Relaxed structures from a DFT study of Ga on As's site at the Ga core of the 90° Shockley partial in GaAs (F-43m)

They can include metastable forms and reference structures, such as a clean host or a free molecule. Learned potentials proposed many of the starting structures, and made any amorphous part.

The defect in the dipole's cell (As287Ga289), relaxed in r2SCAN:
576
Lattice="19.6274 -19.6999 0.0151 21.968 19.6999 -0.0305 0 0 16.0337" pbc="T T T"
As 20.424 -16.825 0.012
Ga 22.714 -15.99 0.014
As 15.678 -13.535 0.012
As 22.617 -13.534 0.009
Ga 18 -12.711 0.012
As 10.989 -10.281 0.038
As 17.968 -10.251 0.008
Ga 20.288 -9.434 0.005
As 20.324 -6.975 0.005
As 27.198 -6.992 -0.003
Ga 22.641 -6.152 0.001
Ga 29.501 -6.204 0.017
Ga 8.595 -6.121 0.018
Ga 15.705 -6.147 0
As 15.848 -3.688 0.008
As 22.766 -3.692 -0.001
As 29.557 -3.746 0.011
Ga 3.764 -2.87 0.031
Ga 18.205 -2.864 0.001
As 18.542 -0.421 0
Ga 1.09 0.415 0.027
As 35.443 2.821 0.005
As 21.146 2.873 -0.005
Ga 23.476 3.71 -0.007
Ga 37.754 3.707 -0.011
Ga 16.642 3.753 -0.003
As 30.602 6.099 0.033
As 16.708 6.186 0.004
As 23.583 6.164 -0.003
Ga 32.944 6.939 0.009
Ga 19.002 6.991 -0.003
Ga 25.912 6.979 0.002
As 12.129 9.411 -0.015
As 19.019 9.436 0.002
As 25.946 9.438 -0.002
Ga 14.425 10.203 0.025
Ga 21.315 10.263 -0.006
Ga 28.273 10.263 0.009
As 21.273 12.716 -0.009
As 28.243 12.726 -0.007
Ga 16.682 13.461 -0.009
Ga 23.576 13.541 -0.011
As 23.436 15.994 -0.008
Ga 18.84 16.796 -0.019
As 8.467 -3.664 0.055
As 3.424 -0.414 0.084
Ga 7.881 0.424 0.071
Ga 30.586 3.617 0.087
As 14.399 12.642 0.068
Ga 31.866 -3.019 0.214
Ga 13.885 0.622 0.269
As 32.424 -0.63 0.723
Ga 11.642 0.612 1.305
As 34.716 -0.62 1.742
As 12.238 -3.571 1.844
Ga 12.17 -6.056 1.943
As 28.789 -0.477 1.948
Ga 24.332 0.429 1.93
As 10.969 2.933 1.893
Ga 8.699 7.009 1.942
As 16.978 -16.818 2.013
Ga 19.282 -15.986 2.017
As 19.168 -13.533 2.012
As 26.039 -13.499 1.989
Ga 14.472 -12.749 2.018
Ga 21.472 -12.713 2.011
As 14.469 -10.265 2.012
As 21.437 -10.258 2.006
As 28.302 -10.26 1.986
Ga 30.61 -9.51 1.999
Ga 9.818 -9.396 2.032
Ga 16.802 -9.435 2.015
Ga 23.739 -9.432 2.004
As 30.6 -7.083 2.006
As 16.843 -6.966 2.019
As 23.768 -6.981 2.003
As 9.825 -6.904 2.019
Ga 19.179 -6.152 2.01
Ga 26.072 -6.176 1.999
As 5.011 -3.666 2.031
As 19.313 -3.692 2.017
As 26.166 -3.719 1.996
Ga 35.097 -3.039 2.007
Ga 21.648 -2.856 2
Ga 28.468 -2.934 2.012
Ga 14.68 -2.804 1.978
As 21.978 -0.408 1.982
Ga 17.503 0.414 2.028
Ga 39.262 0.429 1.975
As 4.232 2.873 1.999
As 17.718 2.87 2.001
As 24.64 2.875 1.986
Ga 34.156 3.564 2.012
Ga 20.021 3.701 2.001
Ga 27.011 3.672 1.997
Ga 6.484 3.762 1.964
Ga 13.21 3.822 1.966
As 27.089 6.14 2
As 34.105 6.06 2.001
As 13.267 6.239 1.999
As 20.127 6.155 2.001
Ga 29.437 6.945 2.042
Ga 15.572 6.984 2.009
Ga 22.435 6.989 2.002
As 15.577 9.418 2.025
As 22.47 9.446 2.001
As 29.462 9.431 2.015
Ga 17.866 10.238 2.008
Ga 24.786 10.274 2.001
As 17.825 12.685 2.007
As 24.757 12.734 1.997
Ga 20.11 13.52 1.997
Ga 27.077 13.574 2.001
As 19.984 15.972 1.989
Ga 22.259 16.814 1.991
As 21.943 19.272 1.99
Ga 32.885 -6.306 2.114
Ga 7.339 -2.796 2.086
As 15.212 -0.397 2.054
Ga 4.631 0.422 2.068
As 31.708 2.768 2.139
As 32.846 -3.875 2.238
As 7.015 -0.339 2.208
Ga 31.032 0.395 2.454
As 11.754 -0.362 3.632
Ga 11.182 -2.752 3.907
As 38.065 -0.434 3.916
Ga 27.647 0.407 3.902
Ga 35.687 0.407 3.881
Ga 9.853 3.804 3.921
As 9.842 6.235 3.939
As 20.435 -16.824 4.019
Ga 22.727 -15.995 4.022
As 15.677 -13.547 4.015
As 22.614 -13.543 4.014
Ga 17.999 -12.72 4.014
Ga 24.903 -12.716 4.007
As 10.983 -10.268 4.028
As 17.973 -10.261 4.012
As 24.86 -10.271 4.006
Ga 27.157 -9.48 3.996
Ga 13.304 -9.39 4.005
Ga 20.29 -9.44 4.01
As 20.329 -6.983 4.008
As 27.155 -7.046 4.003
As 13.323 -6.899 3.982
Ga 29.463 -6.336 4.01
Ga 22.641 -6.154 4.005
Ga 15.679 -6.11 4.018
Ga 8.673 -6.002 4.03
As 29.456 -3.921 4
As 36.221 -3.772 4.033
As 22.765 -3.698 3.999
As 15.78 -3.643 4.024
As 8.696 -3.494 4.035
Ga 3.773 -2.882 4.024
Ga 25.078 -2.875 3.996
Ga 18.164 -2.846 4.013
As 3.431 -0.424 4.022
As 25.35 -0.422 3.971
Ga 1.116 0.419 3.998
Ga 14.053 0.399 4.039
Ga 20.879 0.424 4.018
As 28.15 2.829 4.024
As 35.416 2.847 3.997
As 14.286 2.871 3.952
As 21.158 2.874 4
As 7.569 3.004 3.989
Ga 16.581 3.685 3.998
Ga 23.489 3.706 3.994
Ga 37.751 3.696 3.979
As 16.68 6.139 4.01
As 23.597 6.167 3.999
Ga 32.942 6.939 4.009
Ga 12.132 7.017 4
Ga 18.979 6.962 4.004
Ga 25.928 6.992 4.002
As 12.124 9.443 4.008
As 19.008 9.413 4.006
As 25.97 9.461 4.002
Ga 14.433 10.192 4.037
Ga 21.306 10.25 4.005
Ga 28.302 10.305 4.012
As 21.267 12.705 4.001
As 28.304 12.789 4.002
Ga 16.681 13.478 4.019
Ga 23.569 13.532 3.999
As 23.442 15.986 3.99
Ga 18.833 16.814 3.983
As 18.531 -0.404 4.068
Ga 30.571 3.611 4.133
As 30.596 6.096 4.074
As 14.416 12.62 4.078
Ga 31.665 -3.047 4.242
Ga 8.052 0.612 4.285
As 31.152 -0.643 4.77
Ga 10.296 0.605 5.314
As 28.85 -0.624 5.761
As 34.771 -0.485 5.929
Ga 39.241 0.417 5.929
As 10.939 2.924 5.9
As 16.955 -16.827 6.017
Ga 19.268 -15.998 6.021
As 19.158 -13.542 6.022
As 26.037 -13.497 6.023
Ga 14.509 -12.707 6.018
Ga 21.465 -12.722 6.019
As 21.429 -10.266 6.017
As 28.304 -10.261 6
As 14.487 -10.239 6.003
Ga 30.605 -9.485 6.028
Ga 9.819 -9.4 6.03
Ga 16.817 -9.426 6.013
Ga 23.73 -9.444 6.01
As 30.598 -7.056 6.037
As 16.857 -6.966 6.005
As 23.753 -6.994 6.012
As 9.826 -6.908 6.031
Ga 19.19 -6.152 6.01
Ga 26.058 -6.205 6.01
Ga 12.168 -6.057 6.006
As 26.126 -3.759 6.009
As 4.988 -3.695 6.019
As 19.327 -3.697 5.999
As 12.23 -3.565 6
Ga 28.423 -3.028 5.985
Ga 21.66 -2.862 6.004
Ga 35.069 -2.948 6.02
Ga 7.301 -2.812 5.999
Ga 14.641 -2.779 6.048
As 21.994 -0.415 6.013
Ga 24.31 0.441 5.995
As 4.229 2.878 6.014
As 17.701 2.868 6.007
As 24.623 2.885 6.006
Ga 13.229 3.715 5.963
Ga 20.018 3.691 6.001
Ga 26.978 3.701 6.001
Ga 34.236 3.68 6.036
Ga 6.49 3.765 6.014
As 20.124 6.149 6.007
As 34.158 6.139 6.007
As 13.254 6.164 5.987
As 27.078 6.161 6.014
Ga 8.704 7.001 5.961
Ga 15.552 6.958 6.014
Ga 22.435 6.979 6.003
Ga 29.422 6.974 6.05
As 15.57 9.399 6.037
As 22.468 9.436 6.006
As 29.456 9.45 6.025
Ga 17.864 10.219 6.01
Ga 24.784 10.26 6.007
As 17.833 12.664 6.01
As 24.749 12.718 6.002
Ga 20.11 13.526 6.002
Ga 27.067 13.551 6.003
As 19.988 15.983 5.988
Ga 22.267 16.823 5.987
As 21.962 19.284 5.965
Ga 32.893 -6.294 6.092
As 6.742 -0.399 6.093
Ga 4.46 0.413 6.058
Ga 17.338 0.423 6.063
As 32.859 -3.861 6.173
As 14.947 -0.331 6.182
As 31.907 2.82 6.152
Ga 32.546 0.439 6.46
As 10.178 -0.37 7.629
Ga 10.767 -2.754 7.864
As 25.508 -0.422 7.936
Ga 27.9 0.417 7.896
Ga 35.925 0.386 7.884
Ga 9.871 3.776 7.919
As 20.425 -16.825 8.027
Ga 22.715 -15.991 8.025
As 15.679 -13.535 8.026
As 22.618 -13.535 8.022
Ga 18 -12.711 8.028
Ga 24.901 -12.68 8.018
As 10.988 -10.279 8.026
As 17.968 -10.251 8.023
As 24.875 -10.236 8.016
Ga 13.314 -9.427 8.01
Ga 20.288 -9.434 8.021
Ga 27.179 -9.44 8.005
As 13.359 -6.951 7.984
As 20.324 -6.975 8.02
As 27.198 -6.992 8.015
Ga 22.641 -6.152 8.018
Ga 29.501 -6.204 8.035
Ga 8.599 -6.119 8.041
Ga 15.707 -6.148 8.014
As 36.219 -3.797 8.006
As 8.481 -3.661 8.001
As 15.86 -3.689 7.986
As 22.766 -3.691 8.015
As 29.557 -3.746 8.029
Ga 3.776 -2.871 8.031
Ga 18.213 -2.864 8.007
Ga 25.085 -2.863 8.008
As 18.547 -0.42 8.009
As 38.22 -0.439 7.967
Ga 1.094 0.415 8.037
Ga 20.865 0.427 7.996
As 35.443 2.821 8.021
As 7.625 2.899 7.993
As 21.147 2.874 8.009
As 28.185 2.855 7.982
As 14.368 3.01 7.998
Ga 23.477 3.711 8.008
Ga 37.754 3.707 8.005
Ga 16.65 3.758 8.011
As 30.601 6.1 8.047
As 9.84 6.208 7.96
As 16.712 6.19 8.019
As 23.584 6.165 8.013
Ga 32.943 6.94 8.009
Ga 12.136 6.983 7.988
Ga 19.005 6.994 8.013
Ga 25.913 6.98 8.019
As 12.13 9.412 8.001
As 19.02 9.438 8.018
As 25.948 9.44 8.017
Ga 14.426 10.204 8.041
Ga 21.317 10.264 8.01
Ga 28.274 10.265 8.032
As 21.275 12.718 8.008
As 28.246 12.728 8.019
Ga 16.683 13.462 8.007
Ga 23.578 13.542 8.007
As 23.444 15.996 7.989
Ga 18.84 16.796 7.998
As 3.429 -0.415 8.094
Ga 7.885 0.425 8.071
Ga 30.586 3.617 8.101
As 14.399 12.642 8.084
Ga 31.866 -3.019 8.232
Ga 13.919 0.626 8.259
As 32.424 -0.63 8.741
Ga 11.671 0.629 9.256
As 12.287 -3.603 9.785
As 34.717 -0.619 9.76
Ga 24.331 0.428 9.947
As 10.975 2.931 9.904
As 16.978 -16.818 10.029
Ga 19.282 -15.986 10.033
As 19.167 -13.533 10.029
As 26.041 -13.507 10.006
Ga 14.47 -12.751 10.032
Ga 21.472 -12.712 10.025
As 14.467 -10.268 10.024
As 21.436 -10.258 10.022
As 28.302 -10.262 10.004
Ga 30.611 -9.512 10.016
Ga 9.828 -9.421 10.03
Ga 16.801 -9.438 10.03
Ga 23.738 -9.433 10.022
As 30.601 -7.084 10.024
As 9.835 -6.951 10.024
As 16.844 -6.967 10.033
As 23.767 -6.981 10.02
Ga 19.181 -6.153 10.026
Ga 26.071 -6.175 10.016
Ga 12.174 -6.103 9.965
As 4.999 -3.66 10.026
As 19.313 -3.692 10.029
As 26.164 -3.718 10.013
Ga 35.098 -3.039 10.025
Ga 21.649 -2.856 10.016
Ga 28.467 -2.933 10.029
Ga 7.336 -2.766 10.041
Ga 14.753 -2.801 9.969
As 28.788 -0.477 9.965
As 21.977 -0.408 9.998
Ga 17.522 0.421 10.04
Ga 39.267 0.429 9.99
As 4.224 2.885 10.016
As 17.725 2.877 10.017
As 24.638 2.873 10.002
Ga 34.155 3.568 10.026
Ga 20.027 3.704 10.017
Ga 27.01 3.67 10.013
Ga 6.485 3.751 9.98
Ga 13.214 3.828 9.973
As 27.087 6.136 10.017
As 34.101 6.065 10.011
As 13.269 6.244 10.013
As 20.129 6.157 10.018
Ga 8.699 7.007 9.961
Ga 15.574 6.987 10.023
Ga 22.436 6.99 10.018
As 15.578 9.421 10.04
As 22.469 9.446 10.017
As 29.462 9.425 10.034
Ga 17.868 10.241 10.023
Ga 24.784 10.274 10.02
As 17.827 12.687 10.023
As 24.759 12.734 10.015
Ga 20.112 13.523 10.014
Ga 27.08 13.576 10.031
As 19.995 15.976 10.002
Ga 22.274 16.815 10
As 21.951 19.273 10.004
Ga 32.885 -6.306 10.131
As 15.229 -0.383 10.066
Ga 4.623 0.44 10.078
Ga 29.435 6.942 10.057
As 6.989 -0.32 10.191
As 31.707 2.769 10.155
As 32.848 -3.876 10.256
Ga 31.032 0.395 10.47
As 11.816 -0.244 11.637
Ga 11.867 -2.605 11.909
As 38.069 -0.433 11.932
Ga 27.646 0.406 11.919
Ga 35.689 0.411 11.897
Ga 9.853 3.79 11.939
As 20.432 -16.824 12.036
Ga 22.72 -15.985 12.038
As 15.674 -13.546 12.032
As 22.612 -13.537 12.031
Ga 17.997 -12.721 12.031
Ga 24.905 -12.721 12.024
As 10.981 -10.278 12.044
As 17.97 -10.261 12.029
As 24.862 -10.275 12.023
Ga 27.157 -9.48 12.013
Ga 13.303 -9.408 12.023
Ga 20.289 -9.441 12.027
As 20.328 -6.983 12.025
As 27.155 -7.046 12.02
As 13.335 -6.915 12
Ga 29.463 -6.336 12.027
Ga 22.64 -6.153 12.022
Ga 15.687 -6.116 12.036
As 29.456 -3.921 12.017
As 36.228 -3.771 12.049
As 22.762 -3.698 12.018
As 15.793 -3.644 12.045
Ga 3.782 -2.877 12.04
Ga 25.075 -2.875 12.013
Ga 18.179 -2.844 12.032
As 3.438 -0.416 12.04
As 25.348 -0.422 11.988
Ga 1.123 0.419 12.014
Ga 20.88 0.423 12.036
As 28.148 2.828 12.041
As 14.308 2.921 11.97
As 21.156 2.872 12.018
As 35.414 2.852 12.014
As 7.571 2.986 12.007
Ga 16.605 3.708 12.017
Ga 23.486 3.701 12.011
Ga 37.751 3.696 11.996
As 9.843 6.224 11.956
As 16.688 6.155 12.027
As 23.59 6.158 12.017
Ga 32.942 6.934 12.026
Ga 12.131 7.013 12.017
Ga 18.987 6.97 12.021
Ga 25.918 6.977 12.018
As 12.124 9.44 12.024
As 19.011 9.419 12.023
As 25.955 9.44 12.019
Ga 21.308 10.254 12.022
Ga 28.28 10.283 12.029
As 21.269 12.708 12.018
As 28.305 12.753 12.02
Ga 16.682 13.478 12.035
Ga 23.571 13.536 12.015
As 23.449 15.99 12.005
Ga 18.842 16.815 11.998
Ga 8.72 -6.066 12.055
Ga 8.182 -3.719 12.074
As 18.532 -0.402 12.088
Ga 14.126 0.472 12.058
Ga 30.569 3.61 12.149
As 30.595 6.094 12.091
Ga 14.434 10.191 12.053
As 14.417 12.619 12.095
Ga 31.664 -3.047 12.259
Ga 8.022 0.58 12.299
As 31.152 -0.642 12.787
Ga 10.264 0.572 13.358
As 28.849 -0.624 13.778
As 34.772 -0.484 13.945
Ga 39.244 0.416 13.946
As 10.934 2.904 13.918
As 16.955 -16.827 14.034
Ga 19.267 -15.998 14.038
As 19.157 -13.542 14.039
As 26.04 -13.504 14.04
Ga 14.507 -12.709 14.037
Ga 21.464 -12.721 14.038
As 21.428 -10.265 14.034
As 28.305 -10.263 14.016
As 14.485 -10.241 14.025
Ga 30.605 -9.486 14.045
Ga 16.816 -9.428 14.031
Ga 23.73 -9.444 14.025
As 16.858 -6.966 14.027
As 23.753 -6.994 14.028
Ga 19.191 -6.153 14.029
Ga 26.057 -6.205 14.026
Ga 12.166 -6.103 14.018
As 26.125 -3.758 14.026
As 19.323 -3.697 14.025
Ga 28.423 -3.028 14.001
Ga 21.658 -2.862 14.024
Ga 35.071 -2.948 14.035
As 21.991 -0.416 14.033
Ga 24.309 0.439 14.013
As 4.22 2.894 14.032
As 17.702 2.871 14.027
As 24.621 2.882 14.024
Ga 13.223 3.713 13.99
Ga 20.019 3.691 14.021
Ga 26.977 3.698 14.018
Ga 6.493 3.754 14.034
As 20.123 6.149 14.025
As 34.155 6.143 14.03
As 13.251 6.162 14.007
As 27.075 6.156 14.031
Ga 8.705 6.997 13.976
Ga 15.55 6.957 14.034
Ga 22.434 6.977 14.021
As 22.465 9.434 14.024
As 29.455 9.441 14.04
Ga 17.864 10.219 14.028
Ga 24.78 10.258 14.022
As 17.833 12.664 14.027
As 24.748 12.716 14.017
Ga 20.111 13.527 14.019
Ga 27.066 13.551 14.008
As 19.995 15.985 14.006
Ga 22.277 16.824 14.008
As 21.966 19.285 13.984
Ga 9.829 -9.432 14.068
As 30.599 -7.057 14.054
As 9.835 -6.964 14.067
Ga 32.894 -6.294 14.108
As 4.953 -3.692 14.067
As 12.246 -3.589 14.077
Ga 7.262 -2.778 14.085
Ga 14.689 -2.77 14.088
As 6.712 -0.37 14.144
Ga 4.444 0.437 14.084
Ga 17.341 0.426 14.087
Ga 34.234 3.684 14.056
Ga 29.419 6.969 14.068
As 15.57 9.399 14.055
As 32.86 -3.861 14.189
As 14.944 -0.317 14.211
As 31.906 2.82 14.169
Ga 32.547 0.439 14.476
As 10.176 -0.377 15.673
Ga 27.9 0.417 15.914
Ga 35.925 0.386 15.901
Ga 9.873 3.772 15.938
Ga 24.901 -12.679 16.031
As 24.875 -10.236 16.031
Ga 13.314 -9.425 16.035
Ga 27.179 -9.44 16.019
As 13.358 -6.948 16.011
As 36.219 -3.798 16.021
Ga 25.085 -2.863 16.025
Ga 10.756 -2.758 15.965
As 25.509 -0.422 15.954
As 38.219 -0.44 15.984
Ga 20.862 0.426 16.016
As 7.626 2.899 16.023
As 28.185 2.855 15.999
As 14.36 3.002 16.022
As 9.84 6.205 15.975
Ga 12.135 6.982 16.008
